Relaxed structures from a DFT study of a Si vacancy near the interface of SiO2 on Si(001) (model 3)

They can include metastable forms and reference structures, such as a clean host or a free molecule. Learned potentials proposed many of the starting structures, and made any amorphous part.

A periodic cell (H6O69Si132, charge -2), relaxed in HSE06:
207
Lattice="10.8886 0 0 0 10.8886 0 0.5359 0.1607 30.0152" pbc="T T T"
O 2.289 8.699 0.012
O 8.402 2.612 0.259
H 2.099 2.853 0.481
Si 3.679 9.43 0.589
Si 4.478 4.033 0.732
Si 7.454 1.369 0.808
Si 1.425 1.597 0.845
Si 9.371 3.821 0.873
Si 7.427 7.517 0.9
Si 2.765 5.347 1.763
Si 5.353 8.16 1.845
Si 8.174 5.531 1.959
Si 10.429 8.747 2.002
Si 2.774 0.125 2.068
Si 5.813 2.639 2.097
Si 8.591 10.535 2.09
Si 10.829 2.661 2.254
Si 4.091 6.699 3.213
Si 1.517 4.079 3.319
Si 9.627 6.855 3.258
Si 6.784 9.503 3.254
Si 1.355 9.599 3.348
Si 4.248 1.404 3.388
Si 6.961 4.153 3.451
Si 9.533 1.267 3.556
Si 0.148 5.494 4.64
Si 2.785 8.146 4.588
Si 8.178 8.136 4.635
Si 2.824 2.736 4.728
Si 5.49 5.492 4.701
Si 5.572 10.901 4.727
Si 8.258 2.758 4.816
Si 0.11 10.9 4.847
Si 1.468 6.835 6.043
Si 4.156 9.502 6.001
Si 1.492 1.377 6.13
Si 6.88 1.389 6.122
Si 4.172 4.114 6.076
Si 9.689 4.128 6.061
Si 6.884 6.806 6.077
Si 9.557 9.493 6.051
Si 5.521 2.755 7.445
Si 8.279 5.447 7.41
Si 2.816 5.478 7.428
Si 5.519 8.184 7.413
Si 10.956 8.157 7.398
Si 2.833 10.858 7.422
Si 8.254 10.893 7.438
Si 11.008 2.751 7.45
Si 4.168 1.37 8.769
Si 9.626 1.371 8.795
Si 1.478 4.101 8.8
Si 6.92 4.095 8.786
Si 4.181 6.827 8.803
Si 9.631 6.796 8.778
Si 1.436 9.516 8.766
Si 6.872 9.549 8.788
Si 2.84 2.73 10.146
Si 10.992 5.44 10.143
Si 5.567 5.459 10.143
Si 8.25 8.158 10.099
Si 5.518 10.936 10.139
Si 10.99 10.883 10.141
Si 8.258 2.73 10.166
Si 2.797 8.185 10.152
Si 1.484 1.356 11.489
Si 6.853 1.398 11.529
Si 4.22 4.089 11.507
Si 9.641 4.092 11.516
Si 1.468 6.779 11.506
Si 6.927 6.817 11.508
Si 9.595 9.502 11.462
Si 4.15 9.591 11.493
Si 11.024 2.711 12.826
Si 10.927 8.101 12.811
Si 5.542 8.226 12.783
Si 8.195 10.843 12.792
Si 2.883 5.451 12.862
Si 8.287 5.455 12.89
Si 2.817 10.929 12.92
Si 5.535 2.777 12.96
Si 9.58 1.318 14.05
Si 1.399 9.45 14.111
Si 1.53 4.054 14.186
Si 4.251 6.895 14.176
Si 6.851 9.523 14.225
Si 6.938 4.163 14.317
Si 9.626 6.794 14.299
Si 4.172 1.409 14.35
Si 10.847 10.752 15.377
Si 8.347 2.677 15.501
Si 11.072 5.388 15.544
Si 2.788 8.178 15.492
Si 5.735 5.764 15.625
Si 8.209 8.178 15.616
Si 5.553 10.903 15.648
Si 3.01 2.978 15.712
O 1.008 0.833 16.179
Si 10.081 3.648 16.743
Si 4.182 4.629 16.821
Si 1.76 6.557 16.843
Si 7.236 1.154 16.895
Si 3.983 9.625 16.867
Si 9.349 9.743 16.862
Si 0.797 2.025 17.247
O 2.31 2.617 17.207
Si 6.875 7.122 17.246
O 2.979 5.606 17.388
O 8.314 10.907 17.407
H 3.081 10.552 17.603
O 4.979 4.002 18.098
H 9.671 4.047 18.102
O 6.718 1.999 18.198
O 1.029 7.194 18.153
O 9.952 8.981 18.19
Si 5.349 8.531 18.37
O 0.335 1.334 18.631
Si 6.263 3.403 18.855
O 7.508 4.45 18.898
O 9.522 6.43 18.926
Si 10.581 7.667 18.905
Si 7.95 6.011 19.124
O 5.961 9.805 19.235
O 4.747 7.513 19.523
Si 10.91 1.24 20.201
O 5.776 3.128 20.355
O 11.024 8.107 20.396
O 9.311 1.153 20.508
O 7.723 6.288 20.724
Si 5.631 10.383 20.714
O 0.671 10.74 20.746
O 4.654 0.776 20.751
O 0.637 2.555 20.877
O 3.229 2.913 21.112
Si 4.56 7.648 21.13
Si 4.711 2.318 21.248
Si 10.9 9.392 21.364
O 7.019 10.864 21.362
O 3.056 7.191 21.489
O 4.885 9.19 21.528
Si 8.579 0.208 21.615
O 1.58 4.92 21.563
O 9.317 9.659 21.589
Si 1.781 3.303 21.727
O 5.543 6.696 21.969
Si 7.027 6.108 22.186
Si 2.387 6.042 22.409
O 6.968 4.555 22.657
O 5.279 2.465 22.752
O 0.732 9.104 22.764
O 8.775 0.889 23.049
O 1.583 2.786 23.237
O 3.538 5.209 23.175
O 7.738 6.967 23.359
O 1.484 6.735 23.539
Si 6.237 3.454 23.611
H 1.95 3.257 23.989
Si 0.679 8.057 23.993
O 10.075 7.584 24.268
O 7.285 2.535 24.413
Si 8.194 1.202 24.517
O 5.341 4.233 24.701
Si 3.988 5.102 24.721
Si 8.604 7.16 24.725
O 7.327 10.808 25.015
H 3.285 10.285 25.089
O 4.242 6.572 25.3
O 1.291 8.752 25.297
O 9.476 1.505 25.44
O 2.76 4.35 25.453
O 8.628 5.733 25.495
O 8.086 8.364 25.688
O 5.598 8.783 25.707
Si 7.004 9.542 25.989
Si 2.451 9.588 26.075
O 0.78 2.908 26.291
Si 4.662 7.661 26.423
Si 10.218 2.266 26.66
Si 2.073 3.74 26.796
O 3.342 8.478 26.885
O 9.266 3.538 27.014
Si 8.923 5.131 26.985
O 1.808 10.708 27.039
O 3.149 2.735 27.442
O 5.324 4.176 27.45
O 10.177 5.978 27.548
O 6.937 10.14 27.489
O 5.4 6.844 27.607
O 5.432 1.446 27.702
O 10.484 1.095 27.759
O 1.691 4.952 27.788
O 7.604 5.383 27.858
Si 4.646 2.823 28.058
Si 6.032 5.451 28.192
Si 0.842 0.176 28.302
Si 6.144 0.227 28.536
Si 11.374 5.687 28.612
O 11.35 9.624 28.933
O 0.994 7.073 29.24
O 5.009 10.262 29.308
O 1.568 1.053 29.423
O 7.236 0.868 29.523
H 7.771 7.395 29.454
O 4.606 3.009 29.644
O 10.8 4.616 29.66
O 5.791 5.304 29.772
Si 1.203 8.541 29.942

A periodic cell (H6O69Si132, charge +1, net moment 1 μB), relaxed in HSE06:
207
Lattice="10.8886 0 0 0 10.8886 0 0.5359 0.1607 30.0152" pbc="T T T"
O 8.308 2.683 0.243
O 2.755 8.232 0.191
Si 1.935 6.893 0.447
Si 4.465 4.064 0.621
Si 1.284 1.322 0.738
Si 3.922 9.37 0.669
Si 7.277 1.512 0.768
Si 7.319 7.315 0.755
Si 9.389 3.772 0.851
Si 9.068 8.932 0.964
Si 2.803 0.067 2.001
Si 2.9 5.351 1.952
Si 8.281 5.532 1.954
Si 5.539 8.242 1.974
Si 5.707 2.739 2.081
Si 10.896 2.628 2.186
Si 8.332 10.836 2.161
Si 9.708 7.078 3.044
Si 4.199 1.429 3.342
Si 1.413 4.125 3.334
Si 4.227 6.806 3.313
Si 6.981 4.179 3.404
Si 1.512 9.598 3.412
Si 6.794 9.619 3.429
Si 9.629 1.294 3.566
Si 0.101 5.651 4.567
Si 8.277 8.212 4.616
Si 2.825 2.792 4.692
Si 5.563 5.48 4.731
Si 2.857 8.179 4.682
Si 5.501 0.104 4.779
Si 8.287 2.781 4.775
Si 0.141 10.852 4.829
Si 9.683 4.208 6.007
Si 1.478 6.853 6.047
Si 6.945 6.864 6.046
Si 1.49 1.416 6.087
Si 6.901 1.439 6.116
Si 4.186 4.131 6.077
Si 9.6 9.516 6.093
Si 4.175 9.569 6.081
Si 8.268 0.043 7.436
Si 11.007 2.807 7.402
Si 2.827 5.494 7.427
Si 8.289 5.486 7.404
Si 5.57 8.221 7.417
Si 10.99 8.18 7.425
Si 2.819 10.925 7.441
Si 5.539 2.785 7.453
Si 4.182 1.407 8.781
Si 9.635 1.425 8.778
Si 1.487 4.117 8.79
Si 6.929 4.136 8.787
Si 9.648 6.818 8.784
Si 4.202 6.859 8.788
Si 1.444 9.561 8.783
Si 6.901 9.585 8.801
Si 5.527 0.07 10.142
Si 5.571 5.49 10.144
Si 11.004 5.455 10.14
Si 2.818 8.218 10.147
Si 8.269 8.183 10.107
Si 10.989 10.928 10.139
Si 2.846 2.759 10.153
Si 8.265 2.765 10.164
Si 1.491 1.383 11.494
Si 6.858 1.427 11.526
Si 4.225 4.12 11.511
Si 9.651 4.115 11.521
Si 1.482 6.803 11.495
Si 6.935 6.844 11.509
Si 9.604 9.537 11.465
Si 4.164 9.614 11.501
Si 11.028 2.732 12.833
Si 10.937 8.123 12.802
Si 5.549 8.244 12.791
Si 8.189 10.865 12.789
Si 2.886 5.477 12.867
Si 8.291 5.477 12.891
Si 2.822 10.949 12.923
Si 5.535 2.798 12.962
Si 9.575 1.334 14.045
Si 1.409 9.461 14.11
Si 1.537 4.074 14.192
Si 4.255 6.913 14.184
Si 6.857 9.54 14.23
Si 6.941 4.182 14.316
Si 9.632 6.817 14.295
Si 4.173 1.428 14.357
Si 10.848 10.765 15.367
Si 8.347 2.694 15.499
Si 11.074 5.409 15.543
Si 2.792 8.195 15.501
Si 5.733 5.772 15.629
Si 8.217 8.196 15.62
Si 5.551 10.913 15.649
Si 3.003 2.986 15.733
O 1.016 0.882 16.11
Si 10.079 3.669 16.739
Si 4.18 4.639 16.837
Si 7.234 1.166 16.892
Si 1.756 6.575 16.854
Si 3.988 9.637 16.882
Si 9.36 9.761 16.874
Si 0.778 2.025 17.231
O 2.292 2.622 17.218
Si 6.881 7.126 17.246
O 2.979 5.624 17.385
O 8.313 10.921 17.394
H 3.078 10.573 17.596
O 4.98 4.019 18.109
H 9.666 4.076 18.093
O 6.707 2.005 18.186
O 1.022 7.209 18.158
O 9.949 8.992 18.196
Si 5.354 8.53 18.386
O 11.147 1.262 18.558
Si 6.262 3.404 18.86
O 7.513 4.445 18.891
O 9.517 6.444 18.942
Si 10.577 7.68 18.921
Si 7.951 6.004 19.125
O 5.974 9.798 19.245
O 4.756 7.506 19.533
Si 10.875 1.235 20.146
O 5.779 3.114 20.358
O 11.02 8.125 20.41
O 9.29 1.167 20.528
O 4.639 0.761 20.736
O 0.62 2.59 20.716
O 7.695 6.266 20.724
Si 5.63 10.379 20.722
O 0.658 10.764 20.733
O 3.213 2.916 21.05
Si 4.557 7.645 21.14
Si 4.683 2.305 21.218
O 1.567 4.936 21.439
Si 10.899 9.42 21.367
O 7.006 10.873 21.386
O 3.04 7.219 21.495
O 4.899 9.181 21.542
Si 8.566 0.219 21.635
Si 1.745 3.316 21.601
O 9.319 9.678 21.619
O 5.521 6.676 21.995
Si 7 6.064 22.176
Si 2.319 6.047 22.336
O 5.206 2.455 22.746
O 6.936 4.513 22.659
O 0.738 9.14 22.775
O 8.738 0.886 23.091
O 1.479 2.801 23.107
O 3.445 5.208 23.145
O 1.348 6.692 23.448
O 7.745 6.883 23.364
Si 6.173 3.43 23.598
H 1.935 3.214 23.842
Si 0.654 8.053 23.957
O 10.026 7.707 24.317
O 7.187 2.5 24.449
Si 8.077 1.152 24.526
O 5.279 4.243 24.681
Si 3.885 5.042 24.672
Si 8.589 7.148 24.712
O 7.179 10.746 24.966
O 2.689 4.158 25.35
O 1.362 8.636 25.274
O 4.048 6.485 25.366
O 8.747 5.742 25.534
O 9.292 1.394 25.571
O 7.918 8.278 25.677
O 5.41 8.777 25.749
Si 6.869 9.484 25.935
H 2.812 10.578 26.003
O 0.749 2.585 26.32
Si 4.525 7.597 26.431
Si 2.12 9.379 26.483
Si 10.124 2.123 26.734
Si 2.032 3.498 26.666
Si 8.984 5.117 27.003
O 9.359 3.533 27.069
O 3.217 8.31 27.076
O 3.156 2.575 27.36
O 5.337 4.107 27.433
O 6.915 10.093 27.452
O 5.387 6.789 27.558
O 1.057 9.818 27.633
O 1.666 4.723 27.664
O 10.206 5.968 27.699
O 5.42 1.409 27.753
O 7.628 5.343 27.85
O 10.26 1.001 27.928
Si 4.61 2.777 28.015
Si 6.045 5.412 28.097
Si 6.164 0.176 28.499
Si 0.573 5.464 28.575
Si 11.032 10.648 28.672
O 1.381 6.69 29.344
H 7.576 7.383 29.32
O 5.076 10.184 29.324
O 7.229 0.846 29.509
O 10.1 9.543 29.463
O 4.451 3.08 29.605
O 10.908 4.44 29.668
O 5.776 5.335 29.708
H 2.377 2.451 29.808
O 1.01 0.373 29.876

A periodic cell (H6O69Si132, charge +2), relaxed in HSE06:
207
Lattice="10.8886 0 0 0 10.8886 0 0.5359 0.1607 30.0152" pbc="T T T"
O 2.831 8.191 0.175
O 8.323 2.717 0.287
Si 4.385 4.166 0.641
Si 8.762 9.239 0.576
Si 3.962 9.323 0.627
Si 1.282 1.17 0.695
Si 7.218 1.6 0.759
Si 1.711 7.2 0.815
Si 7.399 7.287 0.758
Si 9.472 3.743 0.864
Si 2.842 5.42 1.963
Si 8.347 5.484 1.989
Si 5.572 8.172 1.954
Si 2.782 10.805 1.994
Si 5.627 2.753 2.063
Si 8.288 10.887 2.136
Si 0.104 2.572 2.154
Si 1.428 9.183 3.104
Si 4.197 1.315 3.317
Si 1.51 4.032 3.345
Si 4.292 6.708 3.327
Si 6.997 4.079 3.421
Si 6.85 9.526 3.403
Si 9.729 1.214 3.519
Si 9.547 6.613 3.612
Si 2.872 8.083 4.626
Si 2.869 2.666 4.705
Si 8.269 8.186 4.748
Si 0.201 10.607 4.658
Si 8.341 2.659 4.754
Si 0.22 5.377 4.783
Si 5.605 5.386 4.755
Si 5.534 10.895 4.752
Si 1.507 1.225 6.003
Si 4.181 9.473 6.045
Si 6.934 1.336 6.102
Si 4.223 4.022 6.09
Si 9.682 4.009 6.119
Si 6.947 6.741 6.117
Si 1.565 6.774 6.097
Si 9.679 9.457 6.126
Si 0.172 2.608 7.415
Si 5.566 8.144 7.428
Si 2.855 10.828 7.428
Si 8.312 10.857 7.447
Si 5.591 2.693 7.457
Si 2.888 5.393 7.459
Si 8.332 5.389 7.455
Si 0.156 8.091 7.451
Si 4.214 1.32 8.773
Si 9.665 1.321 8.823
Si 1.521 3.998 8.78
Si 6.958 4.045 8.819
Si 9.696 6.736 8.808
Si 4.238 6.769 8.822
Si 1.493 9.482 8.802
Si 6.929 9.501 8.794
Si 11.051 5.358 10.143
Si 8.303 8.107 10.113
Si 5.563 10.883 10.143
Si 2.892 2.677 10.159
Si 8.31 2.69 10.191
Si 5.615 5.417 10.173
Si 2.859 8.142 10.17
Si 11.035 10.839 10.169
Si 1.531 1.317 11.51
Si 6.887 1.359 11.535
Si 4.256 4.051 11.524
Si 9.688 4.05 11.542
Si 1.518 6.723 11.503
Si 6.973 6.78 11.529
Si 4.204 9.548 11.515
Si 9.633 9.462 11.478
Si 11.074 2.676 12.85
Si 10.976 8.056 12.809
Si 5.591 8.189 12.809
Si 8.224 10.805 12.796
Si 2.928 5.418 12.88
Si 8.335 5.423 12.909
Si 2.865 10.89 12.937
Si 5.576 2.744 12.971
Si 9.605 1.285 14.047
Si 1.443 9.407 14.118
Si 1.573 4.032 14.21
Si 4.289 6.864 14.2
Si 6.892 9.497 14.247
Si 6.972 4.14 14.332
Si 9.666 6.772 14.313
Si 4.213 1.385 14.366
Si 10.886 10.728 15.37
Si 8.387 2.655 15.501
Si 2.829 8.153 15.515
Si 11.116 5.378 15.559
Si 5.777 5.745 15.649
Si 8.257 8.163 15.631
Si 3.052 2.953 15.739
Si 5.593 10.884 15.663
O 1.049 0.861 16.096
Si 10.113 3.641 16.74
Si 7.275 1.145 16.913
Si 4.222 4.609 16.858
Si 1.793 6.545 16.885
Si 4.015 9.62 16.88
Si 9.399 9.735 16.882
Si 0.818 2.004 17.222
O 2.338 2.587 17.216
Si 6.913 7.12 17.27
O 3.015 5.586 17.401
O 8.351 10.893 17.399
H 3.092 10.562 17.567
O 5.029 3.994 18.122
H 9.684 4.046 18.09
O 6.769 2.003 18.201
O 1.063 7.183 18.187
O 9.995 8.972 18.196
Si 5.385 8.55 18.401
O 11.179 1.26 18.55
Si 6.318 3.399 18.884
O 7.558 4.453 18.914
Si 10.617 7.671 18.947
O 9.556 6.438 18.968
Si 7.987 6.013 19.154
O 5.988 9.837 19.242
O 4.786 7.532 19.545
Si 10.916 1.267 20.14
O 5.839 3.121 20.382
O 11.041 8.153 20.428
O 9.331 1.208 20.515
O 0.671 2.622 20.697
O 7.715 6.312 20.74
Si 5.66 10.421 20.727
O 0.701 10.796 20.721
O 4.668 0.801 20.763
O 3.254 2.973 21.037
Si 4.714 2.347 21.238
Si 4.574 7.693 21.151
O 1.595 4.982 21.426
Si 10.938 9.465 21.369
O 7.047 10.908 21.374
O 3.05 7.279 21.49
O 4.927 9.226 21.545
Si 8.602 0.278 21.634
Si 1.784 3.363 21.589
O 9.365 9.742 21.649
O 5.536 6.731 22.012
Si 7.016 6.126 22.195
Si 2.328 6.103 22.326
O 6.945 4.577 22.668
O 5.208 2.525 22.773
O 0.8 9.2 22.766
O 8.756 0.994 23.072
O 1.522 2.853 23.099
O 3.463 5.286 23.143
O 1.341 6.736 23.432
O 7.747 6.945 23.394
Si 6.17 3.514 23.615
H 1.943 3.3 23.834
Si 0.672 8.11 23.938
O 10.03 7.813 24.276
Si 8.113 1.276 24.511
O 7.196 2.602 24.465
O 5.284 4.341 24.698
Si 3.918 5.188 24.671
Si 8.607 7.259 24.72
O 7.232 10.865 24.963
O 4.121 6.649 25.316
O 1.365 8.674 25.272
O 2.703 4.401 25.412
O 9.338 1.567 25.54
O 8.802 5.898 25.602
O 7.946 8.402 25.677
O 5.44 8.91 25.776
Si 6.9 9.609 25.926
H 2.789 10.679 25.912
O 0.72 2.913 26.293
Si 4.543 7.727 26.435
Si 2.125 9.48 26.431
Si 10.134 2.353 26.689
Si 2.012 3.777 26.717
O 9.305 3.688 27.109
Si 8.973 5.278 27.076
O 3.23 8.448 27.061
O 3.078 2.766 27.393
O 6.938 10.24 27.437
O 5.321 4.188 27.476
O 5.351 6.889 27.585
O 1.054 9.958 27.573
O 1.68 4.999 27.749
O 5.303 1.483 27.803
O 10.352 1.245 27.882
O 7.585 5.478 27.875
O 10.157 6.105 27.868
Si 4.539 2.886 28.045
Si 6.002 5.512 28.125
Si 6.133 0.269 28.483
Si 10.983 10.8 28.541
Si 0.565 5.644 28.722
O 9.811 9.761 29.11
H 7.731 7.196 29.339
O 5.134 10.193 29.325
O 7.21 0.955 29.479
O 4.361 3.183 29.636
H 2.417 2.163 29.67
O 10.953 4.451 29.686
O 5.756 5.412 29.747
O 1.204 6.845 29.662
O 0.823 0.275 29.939
